Relaxed point defects in Al4GeO8 (C2/m)

Each is one defect in a periodic cell, named by the atoms that it adds and removes. Nearby atoms may have rearranged, and its site needn't be the most stable one. Unless it was free, the lattice is the bulk crystal's, which may come from another functional.

One interstitial Zn atom (Al32Ge8O64Zn), relaxed in r2SCAN:
105
Lattice="5.1891 -5.822 -7.5284 -5.1891 -5.822 7.5284 -6.5399 -5.822 -7.5229" pbc="T T T"
Al -0.208 -10.192 -12.301
O -2.06 -10.186 -11.579
O -0.004 -8.734 -10.979
Al -1.858 -8.734 -10.261
Al -1.865 -11.627 -10.243
O -3.692 -11.649 -9.872
O -3.738 -8.733 -9.887
Al -4.677 -10.217 -9.753
Al 1.251 -8.734 -9.705
Al -4.634 -13.099 -9.643
O -1.5 -10.172 -9.161
O -1.499 -7.296 -9.161
O -5.433 -16.015 -8.079
O -5.434 -13.097 -8.079
O -5.388 -10.237 -8.131
O 0.482 -8.733 -8.12
O -5.387 -7.23 -8.131
Ge -0.641 -10.187 -7.512
Ge -0.641 -7.28 -7.512
Ge 5.143 -5.829 -7.505
Ge -4.467 -8.734 -7.246
O -1.809 -11.62 -6.928
O -1.678 -8.734 -6.856
O 3.88 -7.035 -6.875
O -1.809 -5.848 -6.928
O 0.17 -10.197 -5.851
O -5.762 -8.734 -5.85
O 0.17 -7.27 -5.851
O -5.749 -14.556 -5.84
O -5.744 -11.625 -5.839
O -5.743 -5.843 -5.839
Al -2.624 -11.644 -5.368
Al -2.624 -5.825 -5.368
Al 3.241 -4.357 -5.369
Al -2.566 -8.735 -5.326
Al 3.202 -7.23 -5.296
O -3.574 -13.091 -5.199
O 2.327 -8.734 -5.154
O -3.574 -4.378 -5.198
O -3.555 -10.18 -5.127
O -3.555 -7.289 -5.128
O 2.281 -5.775 -5.086
Al -5.398 -13.098 -4.772
Al 0.495 -8.734 -4.758
Al 0.462 -5.814 -4.776
Al -5.419 -10.2 -4.708
Al -5.419 -7.267 -4.708
O -7.249 -13.104 -4.051
O -1.386 -11.626 -4.077
O -1.385 -5.841 -4.077
O -7.245 -10.183 -4.039
O -1.351 -8.734 -4.043
O -7.246 -7.284 -4.039
O 0.638 -4.366 -3.501
O -5.2 -11.645 -3.429
O 0.683 -10.189 -3.436
O -5.197 -8.733 -3.416
O 0.683 -7.279 -3.437
O -5.2 -5.823 -3.429
Al -1.199 -4.363 -2.796
Al -7.054 -11.662 -2.715
Al -1.159 -10.191 -2.724
Al -7.062 -8.733 -2.711
Al -1.16 -7.276 -2.725
O -3.023 -13.088 -2.37
O -3.024 -4.38 -2.369
O -8.881 -11.64 -2.344
O -3 -10.186 -2.325
O -8.884 -8.734 -2.306
O -3 -7.281 -2.324
Al -9.866 -13.072 -2.225
Al -3.945 -11.638 -2.145
Al -9.823 -10.19 -2.115
Al -3.94 -8.734 -2.129
Al -3.945 -5.83 -2.145
O -0.86 -2.912 -1.83
O -0.788 -11.66 -1.679
O -0.802 -8.734 -1.653
O -0.789 -5.808 -1.679
O -6.695 -10.2 -1.649
O -6.696 -7.267 -1.649
O -4.751 -11.642 -0.584
O -4.767 -8.734 -0.581
O -4.751 -5.825 -0.584
Ge -5.892 -10.193 0.002
Ge -0.012 -8.735 0.018
Ge -5.893 -7.275 0.003
Ge -0.046 -5.817 0.024
Zn -0.791 -2.914 0.007
O -1.138 -10.162 0.6
O -7.03 -8.734 0.555
O -1.137 -7.306 0.601
O -1.311 -4.612 0.654
O -5.086 -10.196 1.645
O -5.087 -7.271 1.645
Al -7.848 -8.735 2.108
Al -1.948 -7.288 2.159
Al -1.987 -4.415 2.233
O -2.899 -8.734 2.345
O -2.908 -5.871 2.443
Al -4.747 -8.734 2.714
Al -4.727 -5.831 2.753
O -6.597 -8.734 3.36
O -4.551 -7.28 4.028
Al -6.388 -7.283 4.732

One interstitial Zn atom (Al32Ge8O64Zn, charge +1, atomic moments summing to 0.7 μB), loosely relaxed in r2SCAN:
105
Lattice="5.1891 -5.822 -7.5284 -5.1891 -5.822 7.5284 -6.5399 -5.822 -7.5229" pbc="T T T"
Al -0.19 -10.191 -12.313
O -2.041 -10.199 -11.596
O -0.014 -8.728 -11.017
Al -1.821 -11.644 -10.252
Al -1.86 -8.739 -10.298
O -3.661 -11.652 -9.863
O -3.675 -8.74 -9.874
Al 1.207 -8.764 -9.753
Al -4.608 -13.102 -9.671
Al -4.604 -10.198 -9.687
O -1.459 -10.179 -9.195
O -1.501 -7.28 -9.214
O -5.406 -16.007 -8.116
O -5.42 -13.101 -8.113
O -5.406 -10.196 -8.116
O 0.441 -8.716 -8.142
O -5.398 -7.279 -8.108
Ge -0.683 -10.208 -7.521
Ge -6.492 -8.752 -7.522
Ge -0.789 -7.279 -7.533
Zn 2.104 -7.278 -7.549
O -1.8 -11.647 -6.937
O -1.825 -8.744 -6.942
O -1.826 -5.816 -6.942
O -5.75 -14.562 -5.872
O -5.751 -11.641 -5.872
O 0.123 -10.178 -5.863
O 0.119 -7.279 -5.892
O -5.723 -8.732 -5.849
O -5.723 -5.827 -5.849
Al -2.607 -11.65 -5.372
Al -2.613 -8.742 -5.358
Al -2.614 -5.818 -5.358
Al 3.267 -4.366 -5.377
Al 3.303 -7.279 -5.258
O -3.55 -13.102 -5.176
O -3.546 -10.199 -5.178
O 2.331 -8.731 -5.152
O -3.536 -7.28 -5.174
O 2.331 -5.827 -5.152
O -3.546 -4.36 -5.178
Al -5.396 -13.102 -4.811
Al -5.379 -10.19 -4.785
Al 0.479 -8.735 -4.765
Al -5.351 -7.279 -4.759
Al 0.479 -5.823 -4.766
O -7.249 -13.101 -4.083
O -1.372 -11.65 -4.062
O -7.231 -10.182 -4.068
O -1.364 -8.733 -4.071
O -1.365 -5.826 -4.072
O -7.187 -7.279 -4.02
O -5.203 -11.653 -3.488
O 0.687 -10.195 -3.455
O 0.695 -7.279 -3.464
O 0.687 -4.364 -3.455
O -5.16 -8.742 -3.445
O -5.16 -5.817 -3.445
Al -7.049 -11.642 -2.769
Al -1.165 -10.198 -2.742
Al -7.01 -8.737 -2.725
Al -1.168 -7.279 -2.745
Al -1.165 -4.361 -2.741
O -3.027 -13.102 -2.333
O -8.864 -11.641 -2.345
O -3.001 -10.193 -2.344
O -8.85 -8.73 -2.335
O -2.99 -7.28 -2.33
O -3 -4.366 -2.344
Al -9.792 -13.102 -2.155
Al -3.982 -11.618 -2.225
Al -9.794 -10.183 -2.158
Al -3.928 -8.731 -2.14
Al -3.928 -5.828 -2.14
O -6.648 -10.202 -1.667
O -0.8 -8.741 -1.671
O -0.8 -5.819 -1.672
O -0.81 -11.662 -1.646
O -6.644 -7.28 -1.647
O -0.81 -2.897 -1.647
O -4.748 -11.665 -0.614
O -4.731 -8.738 -0.571
O -4.729 -5.821 -0.571
Ge -11.682 -11.629 0.007
Ge -5.874 -10.175 0.007
Ge -0.007 -8.729 -0.008
Ge -5.854 -7.279 0.012
Ge -0.008 -5.83 -0.009
O -1.116 -10.2 0.583
O -6.988 -8.734 0.591
O -1.138 -7.28 0.572
O -1.116 -4.359 0.582
O -1.075 -1.458 0.658
O -5.066 -10.201 1.665
O -5.069 -7.28 1.677
Al -1.944 -7.279 2.136
Al -7.795 -8.731 2.156
Al -1.922 -4.369 2.151
O -2.872 -8.74 2.33
O -2.872 -5.818 2.33
Al -4.695 -8.74 2.748
Al -4.695 -5.818 2.747
O -6.561 -8.731 3.467
O -4.495 -7.279 4.072
Al -6.327 -7.279 4.763

One interstitial Zn atom (Al80Ge20O160Zn, charge +2), relaxed in r2SCAN:
261
Lattice="0 -14.5549 0 -1.3508 0 -15.0514 11.0536 -7.2774 -7.5312" pbc="T T T"
Al 7.746 -20.383 -20.447
Al 7.745 -17.461 -20.447
Al 7.777 -14.555 -20.435
Al 7.781 -11.643 -20.428
Al 7.776 -8.733 -20.435
O 6.817 -18.922 -20.252
O 6.812 -15.997 -20.258
O 6.811 -7.29 -20.259
O 6.834 -13.099 -20.246
O 6.833 -10.188 -20.246
O 8.981 -20.384 -19.134
O 8.981 -17.459 -19.134
O 9.005 -14.559 -19.125
O 9.007 -11.644 -19.12
O 9.005 -8.728 -19.125
O 5.203 -17.463 -18.513
O 5.214 -14.557 -18.505
O 5.223 -11.644 -18.487
O 5.214 -8.731 -18.506
O 5.202 -5.824 -18.513
Al 9.174 -18.921 -17.837
Al 3.346 -17.468 -17.792
Al 9.214 -16.013 -17.814
Al 3.354 -14.562 -17.768
Al 9.216 -13.101 -17.804
Al 3.367 -11.644 -17.752
Al 9.216 -10.187 -17.804
Al 3.353 -8.726 -17.769
Al 9.213 -7.275 -17.815
Al 3.345 -5.82 -17.792
O 7.377 -18.921 -17.379
O 7.392 -16.022 -17.377
O 7.389 -13.105 -17.382
O 7.389 -10.182 -17.382
O 7.391 -7.266 -17.378
Al 6.429 -17.466 -17.202
Al 6.453 -14.562 -17.191
Al 6.464 -11.643 -17.179
Al 6.453 -8.726 -17.192
Al 6.429 -5.821 -17.202
O 9.648 -20.347 -16.741
O 9.649 -17.496 -16.741
O 3.721 -16.014 -16.712
O 9.596 -14.565 -16.728
O 3.722 -13.102 -16.696
O 9.585 -11.644 -16.724
O 3.722 -10.185 -16.697
O 9.596 -8.722 -16.728
O 3.721 -7.274 -16.712
O 3.721 -4.366 -16.719
O 5.639 -17.466 -15.628
O 5.645 -14.557 -15.624
O -0.243 -13.098 -15.644
O 5.649 -11.644 -15.616
O -0.243 -10.19 -15.644
O 5.644 -8.731 -15.625
O -0.235 -7.279 -15.64
O 5.639 -5.821 -15.629
O -0.231 -4.366 -15.637
O -0.234 -1.454 -15.64
Ge 10.367 -20.419 -15.05
Ge 10.377 -11.644 -15.058
Ge 10.368 -17.423 -15.05
Ge 4.513 -16.015 -15.043
Ge 4.524 -13.103 -15.035
Ge 4.524 -10.184 -15.036
Ge 4.513 -7.273 -15.044
Ge 4.507 -4.366 -15.049
O 9.305 -18.921 -14.491
O 9.246 -16.01 -14.475
O 3.392 -14.552 -14.46
O 9.246 -13.101 -14.475
O 3.397 -11.644 -14.459
O 9.246 -10.187 -14.475
O 3.392 -8.735 -14.46
O 9.246 -7.278 -14.475
O 3.384 -5.823 -14.467
O 3.384 -2.91 -14.467
O 5.304 -16.01 -13.375
O -0.567 -14.562 -13.4
O 5.305 -13.098 -13.359
O -0.576 -11.644 -13.418
O 5.305 -10.19 -13.36
O -0.567 -8.725 -13.4
O 5.305 -7.278 -13.376
O -0.567 -5.821 -13.386
O 5.301 -4.366 -13.382
O -0.567 -2.912 -13.387
Al 8.445 -18.921 -12.927
Al 8.438 -16.006 -12.903
Al 2.573 -14.555 -12.903
Al 8.45 -13.098 -12.903
Al 2.582 -11.643 -12.908
Al 8.45 -10.19 -12.903
Al 2.573 -8.732 -12.903
Al 8.438 -7.282 -12.903
Al 2.577 -5.822 -12.902
Al 2.577 -2.912 -12.902
O 7.507 -17.468 -12.732
O 1.638 -16.01 -12.714
O 7.503 -14.55 -12.703
O 1.637 -13.094 -12.702
O 7.508 -11.644 -12.699
O 1.636 -10.193 -12.703
O 7.503 -8.739 -12.703
O 1.638 -7.278 -12.715
O 7.507 -5.819 -12.732
O 1.639 -4.367 -12.714
Al -0.217 -13.107 -12.355
Al -0.217 -10.18 -12.355
Al 5.669 -17.469 -12.307
Al 5.673 -14.561 -12.301
Al 5.684 -11.644 -12.298
Al 5.672 -8.727 -12.301
Al -0.193 -7.272 -12.315
Al 5.669 -5.819 -12.307
Al -0.191 -4.366 -12.309
Al -0.193 -1.46 -12.315
O 9.685 -18.922 -11.624
O 3.812 -17.462 -11.592
O 9.689 -16.021 -11.613
O 3.803 -14.545 -11.582
O 9.683 -13.102 -11.599
O 3.797 -11.644 -11.562
O 9.682 -10.186 -11.598
O 3.803 -8.743 -11.583
O 9.688 -7.267 -11.613
O 3.812 -5.826 -11.592
O -0.05 -11.644 -11.069
O 5.869 -15.999 -10.975
O 0.01 -14.541 -11
O 0.01 -8.746 -11
O 5.869 -7.289 -10.976
O 0.013 -5.825 -10.986
O 5.873 -4.366 -10.986
O 0.013 -2.908 -10.987
O 5.857 -13.08 -10.948
O 5.857 -10.208 -10.948
Al 9.877 -20.38 -10.287
Al 9.877 -17.463 -10.288
Al 4.01 -16.016 -10.274
Al 9.893 -14.553 -10.282
Al 4.013 -13.11 -10.293
Al 9.897 -11.644 -10.277
Al 4.011 -10.179 -10.292
Al 9.892 -8.735 -10.282
Al 4.01 -7.272 -10.275
Al 4.016 -4.367 -10.276
O 8.048 -17.468 -9.878
O 2.182 -16.007 -9.865
O 8.056 -14.562 -9.868
O 8.056 -11.645 -9.854
O 8.055 -8.726 -9.868
O 2.182 -7.28 -9.865
O 8.047 -5.821 -9.878
O 2.189 -4.366 -9.864
O 2.162 -13.076 -9.832
Al 1.154 -11.642 -9.844
O 2.161 -10.21 -9.839
Al 7.108 -18.922 -9.684
Al 7.114 -16.015 -9.681
Al 1.227 -14.565 -9.69
Al 7.134 -13.106 -9.686
Al 7.134 -10.183 -9.687
Al 1.229 -8.722 -9.69
Al 7.112 -7.274 -9.681
Al 1.247 -5.819 -9.682
Al 1.246 -2.914 -9.682
O 10.245 -18.921 -9.222
O 4.388 -17.463 -9.192
O 10.253 -16.014 -9.215
O 4.357 -14.539 -9.176
O 10.252 -13.101 -9.202
O 10.252 -10.187 -9.202
O 4.356 -8.749 -9.177
O 10.253 -7.274 -9.215
O 4.388 -5.825 -9.192
O 4.262 -11.646 -9.088
O 6.307 -16.004 -8.111
O 0.462 -14.556 -8.102
O 6.303 -13.104 -8.113
O 0.626 -11.646 -8.121
O 6.305 -10.184 -8.114
O 0.462 -8.732 -8.103
O 6.306 -7.285 -8.111
O 0.452 -5.82 -8.108
O 6.31 -4.367 -8.11
O 0.452 -2.913 -8.107
Ge 11.026 -18.921 -7.551
Zn 2.565 -11.672 -7.648
Ge 5.179 -17.477 -7.527
Ge 11.038 -16.006 -7.545
Ge 5.175 -14.592 -7.535
Ge 11.048 -13.097 -7.535
Ge 5.319 -11.642 -7.501
Ge 11.048 -10.19 -7.535
Ge 5.173 -8.698 -7.535
Ge -0.673 -7.261 -7.527
Ge 11.038 -7.282 -7.545
Ge 5.178 -5.812 -7.527
Ge -0.674 -1.472 -7.527
O 9.908 -20.382 -6.961
O 9.908 -17.461 -6.961
O 9.915 -14.554 -6.958
O 9.916 -11.644 -6.954
O 9.915 -8.734 -6.958
O 4.046 -16.009 -6.945
O 3.984 -13.037 -6.928
O 3.985 -10.256 -6.933
O 4.045 -7.28 -6.945
O 4.052 -4.367 -6.944
O 5.968 -17.459 -5.86
O 5.924 -14.521 -5.855
O 0.155 -13.094 -5.882
O 0.154 -10.195 -5.881
O 5.924 -8.767 -5.856
O 0.121 -7.28 -5.862
O 5.967 -5.829 -5.861
O 0.111 -4.366 -5.858
O 0.12 -1.453 -5.861
O 5.993 -11.645 -5.827
Al 3.26 -16.022 -5.364
Al 3.26 -7.266 -5.364
Al 3.256 -4.366 -5.37
Al 3.295 -13.131 -5.278
O 2.336 -11.646 -5.302
Al 3.296 -10.161 -5.285
O 2.328 -14.56 -5.176
O 2.33 -8.731 -5.178
O 2.316 -5.82 -5.187
O 2.316 -2.913 -5.187
Al 6.341 -16.007 -4.776
Al 0.489 -14.561 -4.778
Al 0.463 -11.644 -4.768
Al 0.49 -8.727 -4.778
Al 6.34 -7.281 -4.777
Al 0.487 -5.82 -4.779
Al 6.342 -4.367 -4.779
Al 0.487 -2.913 -4.779
Al 6.38 -13.103 -4.738
Al 6.378 -10.185 -4.738
O 4.496 -16.002 -4.062
O 4.496 -7.286 -4.062
O 4.494 -4.366 -4.068
O 4.521 -13.088 -4.027
O 4.519 -10.201 -4.029
O 0.705 -13.089 -3.478
O 0.705 -10.2 -3.478
O 0.693 -7.282 -3.462
O 0.691 -4.366 -3.458
O 0.692 -1.451 -3.461
O 2.864 -11.644 -2.367
O 2.868 -14.551 -2.339
O 2.867 -8.736 -2.339
O 2.866 -5.823 -2.339
O 2.867 -2.91 -2.34
Al 1.926 -7.277 -2.15
Al 1.927 -4.366 -2.15
Al 1.927 -1.455 -2.151
Al 1.922 -13.1 -2.147
Al 1.922 -10.188 -2.147
